Relaxed structures from a DFT study of the fcc Cu(111) / P-3m1 Pt2Al3(11-20) junction

They can include metastable forms and reference structures, such as a clean host or a free molecule. Learned potentials proposed many of the starting structures, and made any amorphous part.

The stack (45 Al, 97 Cu and 30 Pt atoms), relaxed in r2SCAN under constraints:
172
Lattice="8.8565 0 0 -0.0385 12.6662 0 0 0 32" pbc="T T F"
Cu 1.534 0.024 6.5
Cu 5.962 0.024 6.5
Cu 3.744 1.29 6.5
Cu 8.172 1.29 6.5
Cu 1.526 2.557 6.5
Cu 5.955 2.557 6.5
Cu 3.737 3.823 6.5
Cu 8.165 3.823 6.5
Cu 1.519 5.09 6.5
Cu 5.947 5.09 6.5
Cu 3.729 6.357 6.5
Cu 8.157 6.357 6.5
Cu 1.511 7.623 6.5
Cu 5.939 7.623 6.5
Cu 3.721 8.89 6.5
Cu 8.149 8.89 6.5
Cu 1.503 10.156 6.5
Cu 5.931 10.156 6.5
Cu 3.713 11.423 6.5
Cu 8.142 11.423 6.5
Cu 2.998 0.019 8.555
Cu 7.427 0.019 8.555
Cu 0.78 1.285 8.555
Cu 5.209 1.285 8.555
Cu 2.991 2.552 8.555
Cu 7.419 2.552 8.555
Cu 0.773 3.819 8.555
Cu 5.201 3.819 8.555
Cu 2.983 5.085 8.555
Cu 7.411 5.085 8.555
Cu 0.765 6.352 8.555
Cu 5.193 6.352 8.555
Cu 2.975 7.619 8.555
Cu 7.404 7.619 8.555
Cu 0.757 8.885 8.555
Cu 5.186 8.885 8.555
Cu 2.968 10.152 8.555
Cu 7.396 10.152 8.555
Cu 0.75 11.418 8.555
Cu 5.178 11.418 8.555
Cu 0.038 0.006 10.597
Cu 4.451 0.036 10.588
Cu 2.247 1.266 10.608
Cu 6.679 1.311 10.598
Cu 0.045 2.548 10.614
Cu 4.473 2.562 10.593
Cu 2.251 3.806 10.614
Cu 6.665 3.831 10.61
Cu 0.026 5.074 10.593
Cu 4.465 5.127 10.604
Cu 2.222 6.332 10.628
Cu 6.674 6.363 10.584
Cu 0.035 7.638 10.608
Cu 4.419 7.636 10.6
Cu 2.236 8.869 10.617
Cu 6.64 8.9 10.598
Cu -0.027 10.154 10.599
Cu 4.43 10.177 10.61
Cu 2.2 11.4 10.585
Cu 6.643 11.44 10.6
Cu 5.872 0.083 12.61
Cu 8.174 1.234 12.628
Cu 3.794 3.896 12.599
Cu 8.182 6.381 12.596
Cu 5.876 7.597 12.595
Cu 1.393 10.065 12.604
Cu 3.714 1.352 12.66
Cu 1.553 2.47 12.695
Cu 5.939 2.575 12.706
Cu 8.117 3.777 12.66
Cu 1.464 4.981 12.697
Cu 5.973 5.136 12.683
Cu 3.65 6.396 12.718
Cu 1.533 7.576 12.734
Cu 8.062 8.857 12.683
Cu 3.737 8.981 12.708
Cu 5.92 10.214 12.662
Cu 8.093 11.415 12.711
Cu 3.608 11.497 12.654
Cu 1.451 12.618 12.669
Cu 0.617 3.475 14.65
Cu 7.739 5.275 14.643
Cu 6.227 8.743 14.644
Cu 4.537 10.588 14.645
Cu 7.428 2.101 14.718
Cu 3.095 3.305 14.743
Cu 4.993 6.416 14.697
Cu 0.152 7.642 14.704
Cu 2.038 10.789 14.731
Cu 6.578 11.979 14.723
Cu 2.571 0.725 14.763
Cu 5.01 1.5 14.761
Cu 5.615 3.926 14.825
Cu 2.107 5.884 14.834
Cu 2.995 8.177 14.844
Cu 8.347 10.122 14.828
Cu 0.126 12.555 14.771
Al 4.008 4.971 16.61
Al 1.117 9.109 16.609
Al 7.009 0.709 16.707
Pt 0.624 1.489 16.731
Al 7.895 3.603 16.742
Al 6.092 10.473 16.738
Pt 4.501 12.588 16.732
Al 3.178 2.026 16.848
Pt 1.636 4.224 16.839
Pt 6.458 5.65 16.798
Al 0.169 6.227 16.79
Al 4.953 7.846 16.787
Pt 7.526 8.424 16.797
Pt 3.491 9.854 16.829
Al 1.953 12.054 16.845
Al 4.985 1.452 18.841
Al 0.143 12.622 18.837
Pt 7.486 2.107 18.856
Al 1.091 2.834 18.863
Pt 3.588 3.515 18.878
Al 6.081 4.153 18.851
Al 2.02 5.713 18.871
Pt 4.523 6.315 18.862
Al 6.991 7.038 18.853
Pt 0.604 7.761 18.862
Al 3.107 8.364 18.866
Al 7.903 9.921 18.851
Pt 1.54 10.56 18.876
Al 4.037 11.239 18.86
Pt 6.498 11.967 18.855
Al 7.012 0.702 20.972
Pt 0.615 1.413 20.968
Al 3.144 2.035 20.96
Al 7.923 3.595 20.966
Pt 1.589 4.222 20.979
Al 4.053 4.927 20.978
Pt 6.515 5.632 20.976
Al 0.177 6.264 20.96
Al 4.951 7.808 20.961
Pt 7.47 8.441 20.976
Al 1.076 9.145 20.978
Pt 3.539 9.85 20.977
Al 6.062 10.478 20.964
Al 1.985 12.037 20.96
Pt 4.513 12.659 20.968
Al 4.975 1.482 23.076
Pt 7.5 2.103 23.076
Al 1.101 2.813 23.076
Pt 3.56 3.523 23.076
Al 6.085 4.145 23.076
Al 2.01 5.704 23.076
Pt 4.535 6.325 23.076
Al 6.993 7.035 23.076
Pt 0.595 7.745 23.076
Al 3.12 8.367 23.076
Al 7.901 9.926 23.076
Pt 1.57 10.547 23.076
Al 4.028 11.257 23.076
Pt 6.486 11.967 23.076
Al 0.155 12.589 23.076
Al 7.012 0.702 25.192
Pt 0.614 1.412 25.192
Al 3.139 2.034 25.192
Al 7.921 3.593 25.192
Pt 1.589 4.214 25.192
Al 4.047 4.924 25.192
Pt 6.505 5.634 25.192
Al 0.174 6.256 25.192
Al 4.956 7.815 25.192
Pt 7.48 8.436 25.192
Al 1.082 9.146 25.192
Pt 3.54 9.856 25.192
Al 6.065 10.478 25.192
Al 1.991 12.037 25.192
Pt 4.516 12.658 25.192

One of the parted halves (100 Cu atoms), relaxed in r2SCAN with the first 40 atoms held:
100
Lattice="8.8565 0 0 -0.0385 12.6662 0 0 0 32" pbc="T T F"
Cu 1.534 0.024 6.5
Cu 5.962 0.024 6.5
Cu 3.744 1.29 6.5
Cu 8.172 1.29 6.5
Cu 1.526 2.557 6.5
Cu 5.955 2.557 6.5
Cu 3.737 3.823 6.5
Cu 8.165 3.823 6.5
Cu 1.519 5.09 6.5
Cu 5.947 5.09 6.5
Cu 3.729 6.357 6.5
Cu 8.157 6.357 6.5
Cu 1.511 7.623 6.5
Cu 5.939 7.623 6.5
Cu 3.721 8.89 6.5
Cu 8.149 8.89 6.5
Cu 1.503 10.156 6.5
Cu 5.931 10.156 6.5
Cu 3.713 11.423 6.5
Cu 8.142 11.423 6.5
Cu 2.998 0.019 8.555
Cu 7.427 0.019 8.555
Cu 0.78 1.285 8.555
Cu 5.209 1.285 8.555
Cu 2.991 2.552 8.555
Cu 7.419 2.552 8.555
Cu 0.773 3.819 8.555
Cu 5.201 3.819 8.555
Cu 2.983 5.085 8.555
Cu 7.411 5.085 8.555
Cu 0.765 6.352 8.555
Cu 5.193 6.352 8.555
Cu 2.975 7.619 8.555
Cu 7.404 7.619 8.555
Cu 0.757 8.885 8.555
Cu 5.186 8.885 8.555
Cu 2.968 10.152 8.555
Cu 7.396 10.152 8.555
Cu 0.75 11.418 8.555
Cu 5.178 11.418 8.555
Cu 0.037 0.014 10.604
Cu 4.465 0.014 10.604
Cu 2.247 1.281 10.604
Cu 6.675 1.281 10.604
Cu 0.029 2.548 10.604
Cu 4.458 2.548 10.604
Cu 2.239 3.814 10.604
Cu 6.668 3.814 10.604
Cu 0.022 5.081 10.604
Cu 4.45 5.081 10.604
Cu 2.232 6.347 10.604
Cu 6.66 6.347 10.604
Cu 0.014 7.614 10.604
Cu 4.443 7.614 10.604
Cu 2.224 8.88 10.604
Cu 6.652 8.881 10.604
Cu 0.006 10.147 10.604
Cu 4.434 10.147 10.604
Cu 2.216 11.414 10.604
Cu 6.645 11.414 10.604
Cu 1.505 0.01 12.654
Cu 5.932 0.01 12.654
Cu 3.714 1.277 12.654
Cu 8.143 1.277 12.653
Cu 1.497 2.544 12.654
Cu 5.925 2.543 12.654
Cu 3.707 3.81 12.654
Cu 8.135 3.81 12.654
Cu 1.489 5.077 12.655
Cu 5.917 5.077 12.654
Cu 3.699 6.343 12.654
Cu 8.128 6.343 12.654
Cu 1.48 7.61 12.653
Cu 5.909 7.61 12.654
Cu 3.691 8.877 12.654
Cu 8.12 8.877 12.654
Cu 1.474 10.143 12.654
Cu 5.901 10.143 12.654
Cu 3.684 11.41 12.654
Cu 8.112 11.41 12.654
Cu 2.967 0.002 14.685
Cu 7.394 0.003 14.685
Cu 0.748 1.269 14.685
Cu 5.177 1.269 14.685
Cu 2.959 2.535 14.685
Cu 7.387 2.535 14.685
Cu 0.741 3.802 14.685
Cu 5.169 3.802 14.685
Cu 2.951 5.069 14.685
Cu 7.38 5.069 14.685
Cu 0.733 6.335 14.686
Cu 5.161 6.335 14.685
Cu 2.943 7.602 14.685
Cu 7.371 7.602 14.685
Cu 0.725 8.868 14.685
Cu 5.153 8.868 14.685
Cu 2.936 10.135 14.685
Cu 7.363 10.135 14.685
Cu 0.717 11.402 14.685
Cu 5.146 11.402 14.685

One of the parted halves (45 Al and 30 Pt atoms), relaxed in r2SCAN with the first 30 atoms held:
75
Lattice="8.8565 0 0 -0.0385 12.6662 0 0 0 32" pbc="T T F"
Al 2.682 0.084 23.253
Pt 5.14 0.794 23.253
Al 7.665 1.415 23.253
Al 3.591 2.974 23.253
Pt 6.115 3.596 23.253
Al 8.574 4.306 23.253
Pt 2.175 5.016 23.253
Al 4.7 5.637 23.253
Al 0.626 7.196 23.253
Pt 3.15 7.818 23.253
Al 5.609 8.528 23.253
Pt 8.067 9.238 23.253
Al 1.735 9.859 23.253
Al 6.517 11.418 23.253
Pt 0.185 12.04 23.253
Al 0.645 0.863 25.369
Pt 3.17 1.485 25.369
Al 5.628 2.195 25.369
Pt 8.086 2.905 25.369
Al 1.755 3.526 25.369
Al 6.536 5.085 25.369
Pt 0.205 5.707 25.369
Al 2.663 6.417 25.369
Pt 5.121 7.127 25.369
Al 7.646 7.748 25.369
Al 3.571 9.307 25.369
Pt 6.096 9.929 25.369
Al 8.555 10.639 25.369
Pt 2.156 11.349 25.369
Al 4.681 11.97 25.369
Al 0.706 0.909 16.944
Al 5.626 2.196 16.899
Al 1.69 3.48 16.942
Al 6.599 5.131 16.944
Al 2.662 6.416 16.898
Al 7.583 7.702 16.944
Al 3.634 9.353 16.944
Al 8.553 10.639 16.899
Al 4.617 11.924 16.943
Pt 3.206 1.468 16.992
Pt 8.046 2.921 16.994
Pt 0.242 5.69 16.993
Pt 5.082 7.143 16.994
Pt 6.133 9.911 16.993
Pt 2.116 11.365 16.994
Al 2.681 0.084 19.023
Al 7.66 1.421 18.988
Al 3.594 2.968 18.986
Al 8.573 4.306 19.023
Al 4.696 5.643 18.987
Al 0.629 7.19 18.986
Al 5.608 8.528 19.023
Al 1.731 9.866 18.989
Al 6.52 11.412 18.986
Pt 5.164 0.788 19.091
Pt 6.09 3.6 19.093
Pt 2.2 5.011 19.092
Pt 3.125 7.824 19.091
Pt 8.092 9.233 19.092
Pt 0.159 12.045 19.093
Al 0.636 0.865 21.144
Pt 3.159 1.486 21.146
Pt 8.096 2.903 21.147
Al 1.763 3.525 21.144
Al 6.527 5.087 21.144
Pt 0.195 5.709 21.147
Pt 5.131 7.125 21.146
Al 7.655 7.747 21.144
Al 3.563 9.309 21.144
Pt 6.086 9.93 21.147
Pt 2.166 11.347 21.147
Al 4.689 11.969 21.144
Al 5.628 2.194 21.159
Al 2.663 6.417 21.159
Al 8.554 10.638 21.16
